Relaxed crystal structures

MnF2 (P-3m1), relaxed in r2SCAN+U:
{"group": "P-3m1", "cell": {"a": 3.321, "c": 4.3}, "sites": [["Mn", "1a", 0, 0, 0], ["F", "2d", "1/3", "2/3", 0.2203]]}
